Relaxed structures from a DFT study of these cases:
- solid BiCl3; molecular crystal
- gaseous BiCl3

They can include metastable forms, forms that only their symmetry keeps from distorting, and reference structures, such as a clean host or a free molecule. Many lattices were held, and may come from another functional.

The crystal (BiCl3), relaxed in rev-vdW-DF2 with the lattice free:
{"group": "Pna2_1", "cell": {"a": 7.54, "b": 6.295, "c": 8.8}, "sites": [["Bi", "4a", 0.0748, 0.0112, 0.2503], ["Cl", "4a", 0.0439, 0.3679, 0.7504], ["Cl", "4a", 0.1763, 0.8567, 0.562], ["Cl", "4a", 0.1764, 0.8569, 0.9387]]}
